Relaxed structures: Fm-3m Cu(111) on Cc Cu2SnS3(010)

15 cells of Cu(111) on 2 of Cu2SnS3(010), with [1-32] along [001]; the film is strained by +0.9% and −1.0% in the plane and +0.1% along its normal. The learned potential PET-MAD placed the film on the substrate, for up to three pairs of terminations. DFT then relaxed up to 6 Å on each side of the interface, with the rest of the substrate held and the rest of the film rigid, and the same atoms of each slab alone.

The interface (Cu122S48Sn16), relaxed in r2SCAN+rVV10:
186
Lattice="2.2248 6.2501 0 -11.0003 6.2501 0 0 0 48" pbc="T T F"
S -8.749 5.657 7.303
S -2.137 5.657 7.303
S 0.161 2.388 7.359
S -4.227 8.638 7.359
Sn -1.891 3.401 7.98
Cu -10.649 6.534 8.035
Cu -4.036 6.534 8.035
Sn -6.279 9.652 7.98
Cu -5.503 3.141 9.305
Cu 1.11 3.141 9.305
S -5.553 5.451 9.274
S 1.06 5.451 9.274
Cu -7.748 6.211 9.298
Cu -1.135 6.211 9.298
S -3.368 2.287 9.503
S -7.755 8.537 9.503
S -0.02 2.453 11.226
Sn -4.311 6.194 11.184
S -4.408 8.703 11.226
Sn -8.699 12.444 11.184
Cu -2.226 3.19 11.281
S -8.634 5.476 11.291
S -2.022 5.476 11.291
Cu -6.613 9.44 11.281
S -3.13 2.352 13.225
Cu -7.717 6.321 13.187
Cu -1.105 6.321 13.187
S -7.517 8.602 13.225
Sn -5.417 3.088 13.321
S -5.52 5.59 13.286
S 1.092 5.59 13.286
Sn -9.805 9.338 13.321
S -8.83 5.463 14.989
S -2.217 5.463 14.989
Cu -2.14 3.183 15.104
Cu -10.947 6.308 15.133
Cu -4.334 6.308 15.133
Cu -6.528 9.433 15.104
S -0.023 2.338 15.248
S -4.411 8.588 15.248
Sn -7.611 6.213 16.916
Sn -0.999 6.213 16.916
S -3.326 2.464 16.951
Cu -5.523 3.196 17.05
Cu 1.089 3.196 17.05
S -5.324 5.477 17.012
S 1.289 5.477 17.012
S -7.714 8.715 16.951
Cu -0.023 0.071 18.92
Cu -4.411 6.321 18.92
S 0.177 2.352 18.958
S -8.827 5.59 19.019
S -2.214 5.59 19.019
S -4.211 8.602 18.958
Sn -2.111 3.088 19.054
Sn -6.499 9.338 19.054
S -5.523 5.463 20.722
S 1.089 5.463 20.722
Cu -5.447 3.183 20.837
Cu -9.835 9.433 20.837
Cu -7.641 6.308 20.866
Cu -1.028 6.308 20.866
S -3.33 2.338 20.98
S -7.717 8.588 20.98
Sn -10.917 6.213 22.648
Sn -4.305 6.213 22.648
S -0.02 2.465 22.683
S -8.63 5.477 22.745
S -2.017 5.477 22.745
S -4.408 8.715 22.683
Cu -2.217 3.196 22.782
Cu -6.605 9.446 22.782
Cu -7.672 6.339 24.609
Cu -1.071 6.356 24.604
S -3.149 2.358 24.664
S 1.068 5.582 24.732
S -7.509 8.593 24.682
Sn -5.437 3.108 24.819
S -5.513 5.624 24.772
Sn -9.804 9.321 24.808
S -8.853 5.421 26.305
S -2.251 5.484 26.32
Cu -2.161 3.233 26.499
Cu -10.921 6.312 26.527
Cu -4.301 6.42 26.592
Cu -6.568 9.412 26.587
S -0.079 2.324 26.729
S -4.405 8.686 26.825
S -3.138 2.483 28.433
Cu 1.108 3.212 28.42
Cu -5.273 3.349 28.414
S 1.206 5.514 28.372
Sn -7.971 6.096 28.439
Sn -1.27 6.163 28.418
S -5.334 5.676 28.523
S -7.674 8.657 28.456
Cu -2.194 3.29 30.408
Cu -4.42 7.049 30.403
Cu -8.815 12.091 30.444
Cu 0.005 2.078 30.541
Cu -4.431 4.544 30.51
Cu 0.006 4.522 30.5
Cu -2.238 8.275 30.492
Cu -6.591 8.362 30.512
Cu -6.575 10.866 30.547
Cu -4.411 9.532 30.564
Cu -8.764 9.558 30.566
Cu -6.6 5.794 30.66
Cu -2.231 5.769 30.664
Cu -8.865 7.067 30.668
Cu 0.03 7.078 30.656
Cu -3.649 3.308 32.531
Cu -3.635 8.265 32.531
Cu -1.463 2.067 32.601
Cu 0.766 3.302 32.577
Cu -5.854 4.531 32.626
Cu -1.442 4.521 32.575
Cu -3.685 5.789 32.585
Cu 0.751 5.793 32.597
Cu -10.296 7.042 32.602
Cu -5.851 7.078 32.583
Cu -1.447 7.061 32.63
Cu -8.034 8.311 32.62
Cu -5.848 9.57 32.579
Cu -8.046 10.823 32.564
Cu -8.046 5.813 32.656
Cu -5.088 3.288 34.628
Cu -0.678 3.299 34.642
Cu -2.885 4.548 34.639
Cu 1.523 4.553 34.644
Cu -0.685 5.795 34.65
Cu -2.886 7.046 34.645
Cu -9.488 8.302 34.643
Cu -5.067 8.307 34.627
Cu -7.273 9.563 34.65
Cu -0.702 0.802 34.654
Cu -2.897 2.063 34.65
Cu -7.292 4.545 34.661
Cu -9.501 5.802 34.657
Cu -5.088 5.807 34.652
Cu -7.28 7.063 34.672
Cu 0.069 2.049 36.704
Cu -2.131 3.299 36.704
Cu -4.331 4.549 36.704
Cu 0.078 4.549 36.704
Cu -6.531 5.799 36.704
Cu -2.122 5.799 36.704
Cu -8.731 7.049 36.704
Cu -4.322 7.049 36.704
Cu 0.086 7.049 36.704
Cu -6.522 8.299 36.704
Cu -2.114 8.299 36.704
Cu -8.723 9.549 36.704
Cu -4.314 9.549 36.704
Cu -6.514 10.799 36.704
Cu -8.714 12.049 36.704
Cu -1.385 2.053 38.737
Cu -3.586 3.303 38.737
Cu 0.823 3.303 38.737
Cu -5.786 4.553 38.737
Cu -1.377 4.553 38.737
Cu -7.986 5.803 38.737
Cu -3.577 5.803 38.737
Cu 0.831 5.803 38.737
Cu -10.186 7.053 38.737
Cu -5.777 7.053 38.737
Cu -1.369 7.053 38.737
Cu -7.978 8.303 38.737
Cu -3.569 8.303 38.737
Cu -5.769 9.553 38.737
Cu -7.969 10.803 38.737
Cu -0.643 0.8 40.765
Cu -2.843 2.05 40.765
Cu -5.043 3.3 40.765
Cu -0.635 3.3 40.765
Cu -7.243 4.55 40.765
Cu -2.835 4.55 40.765
Cu 1.573 4.55 40.765
Cu -9.443 5.8 40.765
Cu -5.035 5.8 40.765
Cu -0.627 5.8 40.765
Cu -7.235 7.05 40.765
Cu -2.827 7.05 40.765
Cu -9.435 8.3 40.765
Cu -5.027 8.3 40.765
Cu -7.227 9.55 40.765

The strained slab of Fm-3m Cu(111) alone (Cu90), relaxed in r2SCAN+rVV10:
90
Lattice="2.2248 6.2501 0 -11.0003 6.2501 0 0 0 24" pbc="T T F"
Cu -0.021 2.058 6.887
Cu -2.221 3.308 6.887
Cu -4.421 4.558 6.888
Cu -0.013 4.558 6.887
Cu -6.621 5.808 6.888
Cu -2.213 5.808 6.888
Cu -8.821 7.058 6.888
Cu -4.413 7.058 6.888
Cu -0.005 7.058 6.888
Cu -6.613 8.308 6.888
Cu -2.204 8.308 6.887
Cu -8.813 9.558 6.887
Cu -4.404 9.558 6.887
Cu -6.604 10.808 6.887
Cu -8.805 12.058 6.887
Cu -1.467 2.054 8.919
Cu -3.667 3.304 8.919
Cu 0.741 3.304 8.919
Cu -5.868 4.554 8.919
Cu -1.459 4.554 8.919
Cu -8.068 5.804 8.919
Cu -3.659 5.804 8.919
Cu 0.749 5.804 8.919
Cu -10.268 7.054 8.919
Cu -5.859 7.054 8.919
Cu -1.451 7.054 8.919
Cu -8.059 8.304 8.919
Cu -3.65 8.304 8.919
Cu -5.851 9.554 8.919
Cu -8.051 10.804 8.919
Cu -0.709 0.805 10.967
Cu -2.909 2.055 10.966
Cu -5.109 3.306 10.966
Cu -0.701 3.305 10.966
Cu -7.309 4.556 10.967
Cu -2.901 4.555 10.966
Cu 1.507 4.555 10.966
Cu -9.509 5.806 10.966
Cu -5.101 5.806 10.967
Cu -0.693 5.805 10.967
Cu -7.301 7.056 10.966
Cu -2.893 7.055 10.967
Cu -9.501 8.305 10.966
Cu -5.092 8.306 10.966
Cu -7.293 9.556 10.966
Cu 0.048 2.048 13.017
Cu -2.152 3.298 13.017
Cu -4.353 4.548 13.017
Cu 0.056 4.548 13.017
Cu -6.553 5.798 13.017
Cu -2.144 5.798 13.017
Cu -8.753 7.048 13.017
Cu -4.344 7.048 13.017
Cu 0.064 7.048 13.017
Cu -6.544 8.298 13.017
Cu -2.136 8.298 13.017
Cu -8.744 9.548 13.017
Cu -4.336 9.548 13.017
Cu -6.536 10.798 13.017
Cu -8.736 12.048 13.017
Cu -1.407 2.052 15.05
Cu -3.608 3.302 15.05
Cu 0.801 3.302 15.05
Cu -5.808 4.552 15.05
Cu -1.399 4.552 15.05
Cu -8.008 5.802 15.05
Cu -3.599 5.802 15.05
Cu 0.809 5.802 15.05
Cu -10.208 7.052 15.05
Cu -5.799 7.052 15.05
Cu -1.391 7.052 15.05
Cu -7.999 8.302 15.05
Cu -3.591 8.302 15.05
Cu -5.791 9.552 15.05
Cu -7.991 10.802 15.05
Cu -0.665 0.799 17.078
Cu -2.865 2.049 17.078
Cu -5.065 3.299 17.078
Cu -0.657 3.299 17.078
Cu -7.265 4.549 17.078
Cu -2.857 4.549 17.078
Cu 1.551 4.549 17.078
Cu -9.466 5.799 17.078
Cu -5.057 5.799 17.078
Cu -0.649 5.799 17.078
Cu -7.257 7.049 17.078
Cu -2.849 7.049 17.078
Cu -9.457 8.299 17.078
Cu -5.049 8.299 17.078
Cu -7.249 9.549 17.078

The interface (Cu122S48Sn16), relaxed in r2SCAN+rVV10:
186
Lattice="2.2248 6.2501 0 -11.0003 6.2501 0 0 0 48" pbc="T T F"
S -5.373 5.85 6.649
S 1.24 5.85 6.649
Cu -7.228 5.852 7.635
Cu -0.615 5.852 7.635
Sn -0.016 0.063 8.729
Sn -4.404 6.313 8.729
S 0.069 2.545 8.882
S -4.319 8.795 8.882
S -8.751 5.454 9.048
S -2.138 5.454 9.048
Cu -1.909 3.302 9.537
Cu -6.296 9.552 9.537
S -5.464 5.602 10.945
S 1.149 5.602 10.945
Cu -7.658 6.237 10.902
Cu -1.045 6.237 10.902
S -3.175 2.267 10.989
Sn -5.431 3.097 11.008
S -7.562 8.518 10.989
Sn -9.818 9.347 11.008
S -8.83 5.463 12.69
S -2.217 5.463 12.69
Cu -2.14 3.183 12.804
Cu -10.947 6.308 12.833
Cu -4.334 6.308 12.833
Cu -6.528 9.433 12.804
S -0.023 2.338 12.948
S -4.411 8.588 12.948
Sn -7.611 6.213 14.616
Sn -0.999 6.213 14.616
S -3.326 2.464 14.651
Cu -5.523 3.196 14.75
Cu 1.089 3.196 14.75
S -5.324 5.477 14.712
S 1.289 5.477 14.712
S -7.714 8.715 14.651
Cu -0.023 0.071 16.62
Cu -4.411 6.321 16.62
S 0.177 2.352 16.658
S -8.827 5.59 16.719
S -2.214 5.59 16.719
S -4.211 8.602 16.658
Sn -2.111 3.088 16.755
Sn -6.499 9.338 16.755
S -5.523 5.463 18.422
S 1.089 5.463 18.422
Cu -5.447 3.183 18.537
Cu -9.835 9.433 18.537
Cu -7.641 6.308 18.566
Cu -1.028 6.308 18.566
S -3.33 2.338 18.681
S -7.717 8.588 18.681
Sn -10.917 6.213 20.349
Sn -4.305 6.213 20.349
S -0.02 2.465 20.384
S -8.63 5.477 20.445
S -2.017 5.477 20.445
S -4.408 8.715 20.384
Cu -2.217 3.196 20.483
Cu -6.605 9.446 20.483
S -3.13 2.352 22.391
Cu -7.717 6.321 22.353
Cu -1.105 6.321 22.353
S -7.517 8.602 22.391
Sn -5.417 3.088 22.487
S -5.52 5.59 22.452
S 1.092 5.59 22.452
Sn -9.805 9.338 22.487
S -8.83 5.463 24.155
S -2.217 5.463 24.155
Cu -2.14 3.183 24.27
Cu -10.947 6.308 24.299
Cu -4.334 6.308 24.299
Cu -6.528 9.433 24.27
S -0.049 2.316 24.381
S -4.393 8.589 24.457
Sn -0.979 6.284 26.024
S -5.383 5.401 26.103
S 1.262 5.398 26.05
Sn -7.627 6.27 26.083
Cu -9.795 9.376 26.09
S -3.288 2.49 26.205
S -7.609 8.737 26.17
Cu -3.321 9.338 26.411
Cu -10.95 6.381 27.775
Cu -4.427 6.485 27.832
S -2.313 5.513 27.929
S 0.186 2.389 27.963
S -8.772 5.63 28.166
S -4.362 8.646 28.377
Sn -2.186 2.873 28.637
Sn -6.777 9.246 28.728
Cu -0.925 6.461 29.324
Cu -9.258 7.651 29.28
S 1.086 5.411 29.517
S -5.085 5.182 29.612
Cu -4.098 9.085 30.832
Cu -4.098 6.603 31.113
Cu -8.473 9.065 31.133
Cu -4.065 4.032 31.198
Cu 0.28 4.043 31.163
Cu -6.317 7.84 31.213
Cu -1.881 7.819 31.188
Cu -6.321 10.317 31.242
Cu -8.463 11.596 31.237
Cu 0.303 1.603 31.261
Cu -1.914 2.837 31.255
Cu -1.914 5.329 31.27
Cu -6.449 5.351 31.274
Cu -8.53 6.574 31.297
Cu 0.34 6.621 31.327
Cu -3.371 7.831 33.142
Cu -5.575 4.046 33.204
Cu -9.939 9.092 33.243
Cu -5.508 9.069 33.2
Cu -1.156 1.59 33.304
Cu -3.375 2.839 33.261
Cu -1.141 4.081 33.259
Cu -7.772 5.321 33.296
Cu -3.373 5.329 33.261
Cu 1.055 5.322 33.304
Cu -9.981 6.57 33.301
Cu -5.558 6.569 33.251
Cu -1.152 6.596 33.28
Cu -7.74 7.837 33.269
Cu -7.754 10.326 33.256
Cu -0.403 0.338 35.339
Cu -2.609 1.595 35.321
Cu -4.813 2.82 35.286
Cu -0.385 2.842 35.318
Cu -7 4.07 35.304
Cu -2.59 4.083 35.315
Cu -9.199 5.33 35.329
Cu -4.803 5.321 35.302
Cu -0.394 5.339 35.321
Cu -6.992 6.584 35.322
Cu -2.597 6.591 35.294
Cu -9.189 7.836 35.306
Cu -4.779 7.829 35.288
Cu -6.965 9.086 35.295
Cu -9.178 10.328 35.324
Cu 0.362 1.58 37.367
Cu -1.838 2.83 37.367
Cu -4.038 4.08 37.367
Cu 0.37 4.08 37.367
Cu -6.238 5.33 37.367
Cu -1.83 5.33 37.367
Cu -8.438 6.58 37.367
Cu -4.03 6.58 37.367
Cu 0.378 6.58 37.367
Cu -6.23 7.83 37.367
Cu -1.821 7.83 37.367
Cu -8.43 9.08 37.367
Cu -4.022 9.08 37.367
Cu -6.222 10.33 37.367
Cu -8.422 11.58 37.367
Cu -1.093 1.585 39.4
Cu -3.293 2.835 39.4
Cu -5.493 4.085 39.4
Cu -1.085 4.085 39.4
Cu -7.693 5.335 39.4
Cu -3.285 5.335 39.4
Cu 1.124 5.335 39.4
Cu -9.893 6.585 39.4
Cu -5.485 6.585 39.4
Cu -1.077 6.585 39.4
Cu -7.685 7.835 39.4
Cu -3.277 7.835 39.4
Cu -9.885 9.085 39.4
Cu -5.477 9.085 39.4
Cu -7.677 10.335 39.4
Cu -0.351 0.332 41.428
Cu -2.551 1.582 41.428
Cu -4.751 2.832 41.428
Cu -0.342 2.832 41.428
Cu -6.951 4.082 41.428
Cu -2.542 4.082 41.428
Cu -9.151 5.332 41.428
Cu -4.743 5.332 41.428
Cu -0.334 5.332 41.428
Cu -6.943 6.582 41.428
Cu -2.534 6.582 41.428
Cu -9.143 7.832 41.428
Cu -4.734 7.832 41.428
Cu -6.934 9.082 41.428
Cu -9.134 10.332 41.428
